Relaxed structures: P42/mnm MgF2(110) on P-3m1 BaMg2P2(0001)

5 cells of MgF2(110) on 6 of BaMg2P2(0001), with [1-1-2] along [11-20]; the film is strained by +4.1% and −3.8% in the plane and −0.7% along its normal. The learned potential PET-MAD placed the film on the substrate, for up to three pairs of terminations. DFT then relaxed up to 6 Å on each side of the interface, with the rest of the substrate held and the rest of the film rigid, and the same atoms of each slab alone.

The interface (18 Ba, 120 F, 96 Mg and 36 P atoms), relaxed in r2SCAN+rVV10:
270
Lattice="-8.7 0 0 2.175 -11.3017 0 0 0 56" pbc="T T F"
Mg -4.356 -10.044 7.434
Mg -0.006 -10.044 7.434
Mg -6.531 -6.277 7.434
Mg -2.181 -6.277 7.434
Mg -4.356 -2.51 7.434
Mg -0.006 -2.51 7.434
P -6.529 -8.79 7.986
P -2.179 -8.79 7.986
P -4.354 -5.023 7.986
P -0.004 -5.023 7.986
P -6.529 -1.256 7.986
P -2.179 -1.256 7.986
Ba -6.524 -11.299 10.167
Ba -2.174 -11.299 10.167
Ba -4.349 -7.531 10.167
Ba 0.001 -7.531 10.167
Ba -6.524 -3.764 10.167
Ba -2.174 -3.764 10.167
P -4.35 -10.046 12.252
P 0 -10.046 12.252
P -6.525 -6.279 12.252
P -2.175 -6.279 12.252
P -4.35 -2.511 12.252
P 0 -2.511 12.252
Mg -6.525 -8.79 13.011
Mg -2.175 -8.79 13.011
Mg -4.35 -5.023 13.011
Mg 0 -5.023 13.011
Mg -6.525 -1.256 13.011
Mg -2.175 -1.256 13.011
Mg -4.35 -10.046 14.868
Mg 0 -10.046 14.868
Mg -6.525 -6.279 14.868
Mg -2.175 -6.279 14.868
Mg -4.35 -2.511 14.868
Mg 0 -2.511 14.868
P -6.525 -8.79 15.627
P -2.175 -8.79 15.627
P -4.35 -5.023 15.627
P 0 -5.023 15.627
P -6.525 -1.256 15.627
P -2.175 -1.256 15.627
Ba -4.35 -7.534 17.729
Ba 0 -7.534 17.729
Ba -6.525 -3.767 17.729
Ba -2.175 -3.767 17.729
Ba -4.35 0 17.729
Ba 0 0 17.729
P -4.35 -10.046 19.831
P 0 -10.046 19.831
P -6.525 -6.279 19.831
P -2.175 -6.279 19.831
P -4.35 -2.511 19.831
P 0 -2.511 19.831
Mg -6.525 -8.79 20.589
Mg -2.175 -8.79 20.589
Mg -4.35 -5.023 20.589
Mg 0 -5.023 20.589
Mg -6.525 -1.256 20.589
Mg -2.175 -1.256 20.589
Mg -4.35 -10.046 22.447
Mg 0 -10.046 22.447
Mg -6.525 -6.279 22.447
Mg -2.175 -6.279 22.447
Mg -4.35 -2.511 22.447
Mg 0 -2.511 22.447
P -6.525 -8.79 23.206
P -2.175 -8.79 23.206
P -4.35 -5.023 23.206
P 0 -5.023 23.206
P -6.525 -1.256 23.206
P -2.175 -1.256 23.206
Ba -6.502 -11.297 25.248
Ba -6.486 -3.788 25.246
Ba -0.044 -7.546 25.259
Ba -2.226 -3.726 25.293
Ba -4.33 -7.54 25.367
Ba -4.386 -0.01 25.435
P 0.04 -2.545 27.114
P -0.013 -10.031 27.151
P -2.173 -6.205 27.393
P -6.561 -6.348 27.455
Mg 0.014 -4.998 27.781
P -4.184 -2.421 27.838
Mg -6.656 -8.861 28.001
P -4.409 -10.1 28.127
Mg -4.392 -4.98 28.119
Mg -1.907 -1.12 28.062
Mg -6.607 -1.481 28.218
Mg -2.15 -8.677 28.358
F -1.053 -0.593 29.821
F -7.154 -2.413 29.929
F -1.111 -9.335 29.967
F -5.078 -4.938 29.963
F -3.116 -7.51 30.07
F 1.539 -9.156 30.644
Mg -5.093 -9.47 30.853
F -7.685 -5.152 30.887
F -1.12 -3.004 30.942
Mg 0.171 -10.549 30.951
Mg -3.103 -2.686 30.998
F -3.343 -0.655 31.023
F -5.483 -7.491 31.12
Mg 1.315 -7.162 31.08
F -0.636 -6.919 31.122
F -2.82 -4.71 31.111
Mg -6.29 -3.805 31.084
Mg 0.168 -1.552 31.091
Mg -4.113 -6.154 31.159
Mg -0.914 -4.959 31.21
Mg -5.267 -0.441 31.222
F -7.208 -0.152 31.178
F -4.997 -2.419 31.32
F -3.229 -9.792 31.422
Mg -1.962 -8.337 31.388
F -0.926 -0.382 32.338
F -0.698 -9.443 32.435
F -5.295 -5.011 32.409
F -7.498 -2.764 32.383
F -3.016 -7.114 32.51
F -5.296 -9.455 33.018
F 1.284 -7.195 33.046
F -2.998 -2.681 33.041
F -0.858 -4.942 33.117
F -5.228 -0.463 33.146
Mg -4.16 -10.576 34.321
F -2.819 -9.201 34.32
Mg -6.307 -8.345 34.329
F -5.446 -2.958 34.345
F -7.628 -0.686 34.327
Mg -0.877 -0.415 34.33
F 1.088 -9.73 34.417
Mg -0.859 -9.486 34.387
F -1.092 -7.475 34.377
Mg -3.055 -7.192 34.421
F -5.008 -6.946 34.385
Mg 0.219 -6.085 34.395
F -3.28 -5.187 34.387
Mg -5.237 -4.95 34.364
F -7.187 -4.688 34.385
Mg -1.967 -3.799 34.371
Mg -7.402 -2.685 34.354
F -0.655 -2.413 34.363
Mg -4.127 -1.572 34.365
F -2.827 -0.17 34.365
F -5.223 -9.466 35.636
F 1.302 -7.205 35.636
F -0.873 -4.945 35.636
F -3.048 -2.685 35.636
F -5.223 -0.424 35.636
F -0.88 -9.47 36.328
F -3.054 -7.21 36.328
F -5.23 -4.949 36.328
F -7.405 -2.689 36.328
F -0.879 -0.428 36.328
Mg 0.211 -10.598 37.592
F -3.275 -9.725 37.594
Mg -5.227 -9.467 37.592
F 1.522 -9.209 37.59
Mg -1.964 -8.337 37.592
F -5.45 -7.465 37.594
Mg 1.298 -7.207 37.592
F -0.653 -6.949 37.59
Mg -4.139 -6.077 37.592
F -7.625 -5.205 37.594
Mg -0.877 -4.946 37.592
F -2.828 -4.689 37.59
Mg -6.314 -3.817 37.592
F -1.101 -2.944 37.594
Mg -3.052 -2.686 37.592
F -5.003 -2.428 37.59
Mg 0.211 -1.556 37.592
F -3.275 -0.684 37.594
Mg -5.227 -0.426 37.592
F -7.178 -0.168 37.59
F -0.873 -9.466 38.855
F -3.048 -7.205 38.855
F -5.223 -4.945 38.855
F -7.398 -2.685 38.855
F -0.873 -0.424 38.855
F -5.23 -9.47 39.548
F 1.296 -7.21 39.548
F -0.879 -4.949 39.548
F -3.054 -2.689 39.548
F -5.23 -0.428 39.548
Mg -4.139 -10.598 40.811
F 1.075 -9.725 40.813
Mg -0.877 -9.467 40.811
F -2.828 -9.209 40.809
Mg -6.314 -8.337 40.811
F -1.1 -7.465 40.813
Mg -3.052 -7.207 40.811
F -5.003 -6.949 40.809
Mg 0.211 -6.077 40.811
F -3.276 -5.205 40.813
Mg -5.227 -4.946 40.811
F -7.178 -4.689 40.809
Mg -1.964 -3.817 40.811
F -5.451 -2.944 40.813
Mg -7.402 -2.686 40.811
F -0.653 -2.428 40.809
Mg -4.139 -1.556 40.811
F -7.625 -0.684 40.813
Mg -0.877 -0.426 40.811
F -2.828 -0.168 40.809
F -5.223 -9.466 42.075
F 1.302 -7.205 42.075
F -0.873 -4.945 42.075
F -3.048 -2.685 42.075
F -5.223 -0.424 42.075
F -0.88 -9.47 42.767
F -3.054 -7.21 42.767
F -5.23 -4.949 42.767
F -7.405 -2.689 42.767
F -0.879 -0.428 42.767
Mg 0.21 -10.599 43.993
F -3.272 -9.726 44.045
F 1.515 -9.211 44.036
Mg -1.965 -8.339 43.993
F -5.447 -7.465 44.045
F -0.66 -6.951 44.036
Mg -4.14 -6.078 43.993
F -7.622 -5.205 44.045
F -2.835 -4.69 44.036
Mg -6.315 -3.818 43.993
F -1.097 -2.945 44.045
F -5.01 -2.43 44.036
Mg 0.21 -1.558 43.993
F -3.272 -0.684 44.045
F -7.185 -0.17 44.036
Mg -5.229 -9.468 44.082
Mg 1.296 -7.208 44.082
Mg -0.879 -4.948 44.082
Mg -3.054 -2.687 44.082
Mg -5.229 -0.427 44.082
F -0.872 -9.465 45.279
F -3.047 -7.205 45.279
F -5.222 -4.945 45.279
F -7.397 -2.684 45.279
F -0.872 -0.424 45.279
F -5.233 -9.472 46.045
F 1.292 -7.212 46.045
F -0.883 -4.952 46.045
F -3.058 -2.691 46.045
F -5.233 -0.431 46.045
Mg -0.877 -9.469 47.177
Mg -3.052 -7.209 47.177
Mg -5.227 -4.949 47.177
Mg -7.402 -2.688 47.177
Mg -0.877 -0.428 47.177
F 1.044 -9.759 47.401
F -2.798 -9.18 47.377
F -1.131 -7.498 47.401
F -4.973 -6.919 47.377
F -3.306 -5.238 47.401
F -7.148 -4.659 47.377
F -5.481 -2.978 47.401
F -0.623 -2.399 47.377
F -7.656 -0.718 47.401
F -2.798 -0.138 47.377
Mg -4.14 -10.599 47.463
Mg -6.315 -8.339 47.463
Mg 0.21 -6.079 47.463
Mg -1.965 -3.818 47.463
Mg -4.14 -1.558 47.463
F -5.227 -9.469 48.578
F 1.298 -7.209 48.578
F -0.877 -4.949 48.578
F -3.052 -2.688 48.578
F -5.227 -0.428 48.578

The strained slab of P42/mnm MgF2(110) alone (120 F and 60 Mg atoms), relaxed in r2SCAN+rVV10:
180
Lattice="-8.7 0 0 2.175 -11.3017 0 0 0 32" pbc="T T F"
F -0.924 -9.53 6.624
F -3.099 -7.269 6.624
F -5.274 -5.009 6.624
F -7.449 -2.749 6.625
F -0.924 -0.489 6.624
Mg 0.217 -10.607 7.724
F 1.562 -9.181 7.73
Mg -1.958 -8.347 7.724
F -0.613 -6.92 7.73
Mg -4.134 -6.087 7.724
F -2.788 -4.66 7.731
Mg -6.308 -3.826 7.724
F -4.963 -2.4 7.731
Mg 0.217 -1.566 7.724
F -7.138 -0.139 7.731
F -3.297 -9.76 7.902
F -5.473 -7.499 7.903
F -7.647 -5.239 7.903
F -1.122 -2.978 7.902
F -3.297 -0.718 7.902
Mg -5.223 -9.474 8.015
Mg 1.301 -7.214 8.015
Mg -0.874 -4.954 8.015
Mg -3.048 -2.693 8.015
Mg -5.224 -0.433 8.015
F -0.828 -9.43 9.152
F -3.002 -7.17 9.153
F -5.177 -4.91 9.152
F -7.352 -2.649 9.152
F -0.828 -0.389 9.152
F -5.253 -9.501 9.92
F 1.271 -7.241 9.92
F -0.904 -4.981 9.92
F -3.078 -2.72 9.92
F -5.253 -0.459 9.92
Mg -0.874 -9.47 11.114
F -2.835 -9.218 11.129
Mg -3.048 -7.21 11.114
F -5.009 -6.958 11.13
Mg -5.223 -4.949 11.114
F -7.184 -4.697 11.129
Mg -7.399 -2.689 11.114
F -0.659 -2.437 11.13
Mg -0.874 -0.428 11.114
F -2.835 -0.177 11.129
Mg -4.142 -10.607 11.203
F 1.077 -9.734 11.184
Mg -6.316 -8.347 11.203
F -1.097 -7.474 11.184
Mg 0.209 -6.086 11.203
F -3.272 -5.213 11.184
Mg -1.966 -3.826 11.203
F -5.448 -2.953 11.184
Mg -4.142 -1.566 11.203
F -7.623 -0.693 11.184
F -5.221 -9.469 12.432
F 1.304 -7.209 12.432
F -0.871 -4.949 12.432
F -3.046 -2.688 12.432
F -5.221 -0.428 12.432
F -0.877 -9.473 13.124
F -3.052 -7.213 13.124
F -5.227 -4.953 13.124
F -7.402 -2.692 13.124
F -0.877 -0.432 13.124
Mg 0.214 -10.601 14.388
F -3.273 -9.729 14.39
Mg -5.224 -9.471 14.388
F 1.524 -9.213 14.386
Mg -1.961 -8.341 14.388
F -5.448 -7.469 14.39
Mg 1.301 -7.21 14.388
F -0.651 -6.953 14.386
Mg -4.136 -6.081 14.388
F -7.623 -5.208 14.39
Mg -0.874 -4.95 14.388
F -2.826 -4.692 14.386
Mg -6.311 -3.82 14.388
F -1.098 -2.948 14.39
Mg -3.049 -2.69 14.388
F -5.001 -2.432 14.386
Mg 0.214 -1.56 14.388
F -3.273 -0.688 14.39
Mg -5.224 -0.429 14.388
F -7.176 -0.172 14.386
F -0.871 -9.469 15.652
F -3.046 -7.209 15.652
F -5.221 -4.949 15.652
F -7.396 -2.688 15.652
F -0.871 -0.428 15.652
F -5.227 -9.473 16.344
F 1.298 -7.213 16.344
F -0.877 -4.953 16.344
F -3.052 -2.692 16.344
F -5.227 -0.432 16.344
Mg -4.136 -10.601 17.607
F 1.077 -9.729 17.609
Mg -0.874 -9.471 17.607
F -2.826 -9.213 17.605
Mg -6.311 -8.341 17.607
F -1.098 -7.469 17.609
Mg -3.049 -7.21 17.607
F -5.001 -6.953 17.605
Mg 0.214 -6.081 17.607
F -3.273 -5.208 17.609
Mg -5.224 -4.95 17.607
F -7.176 -4.692 17.605
Mg -1.961 -3.82 17.607
F -5.448 -2.948 17.609
Mg -7.399 -2.69 17.607
F -0.651 -2.432 17.605
Mg -4.136 -1.56 17.607
F -7.623 -0.688 17.609
Mg -0.874 -0.429 17.607
F -2.826 -0.172 17.605
F -5.221 -9.469 18.871
F 1.304 -7.209 18.871
F -0.871 -4.949 18.871
F -3.046 -2.688 18.871
F -5.221 -0.428 18.871
F -0.877 -9.473 19.563
F -3.052 -7.213 19.563
F -5.227 -4.953 19.563
F -7.402 -2.692 19.563
F -0.877 -0.432 19.563
Mg 0.213 -10.603 20.79
F -3.269 -9.729 20.841
F 1.517 -9.215 20.832
Mg -1.962 -8.342 20.79
F -5.444 -7.469 20.841
F -0.658 -6.954 20.832
Mg -4.138 -6.082 20.79
F -7.619 -5.209 20.841
F -2.833 -4.694 20.832
Mg -6.313 -3.822 20.79
F -1.094 -2.948 20.841
F -5.008 -2.434 20.832
Mg 0.212 -1.561 20.79
F -3.269 -0.688 20.841
F -7.183 -0.173 20.832
Mg -5.226 -9.472 20.878
Mg 1.299 -7.212 20.878
Mg -0.876 -4.951 20.878
Mg -3.051 -2.691 20.878
Mg -5.226 -0.431 20.878
F -0.87 -9.469 22.075
F -3.045 -7.209 22.075
F -5.22 -4.948 22.075
F -7.395 -2.688 22.075
F -0.87 -0.428 22.075
F -5.23 -9.476 22.841
F 1.295 -7.216 22.841
F -0.88 -4.955 22.841
F -3.055 -2.695 22.841
F -5.23 -0.435 22.841
Mg -0.875 -9.473 23.973
Mg -3.05 -7.213 23.973
Mg -5.225 -4.952 23.973
Mg -7.4 -2.692 23.973
Mg -0.875 -0.432 23.973
F 1.046 -9.763 24.197
F -2.795 -9.183 24.173
F -1.129 -7.502 24.197
F -4.97 -6.923 24.173
F -3.304 -5.242 24.197
F -7.145 -4.663 24.173
F -5.479 -2.982 24.197
F -0.62 -2.402 24.173
F -7.654 -0.721 24.197
F -2.795 -0.142 24.173
Mg -4.137 -10.603 24.259
Mg -6.312 -8.343 24.259
Mg 0.213 -6.082 24.259
Mg -1.962 -3.822 24.259
Mg -4.137 -1.562 24.259
F -5.224 -9.473 25.374
F 1.301 -7.213 25.374
F -0.874 -4.952 25.374
F -3.049 -2.692 25.374
F -5.224 -0.432 25.374
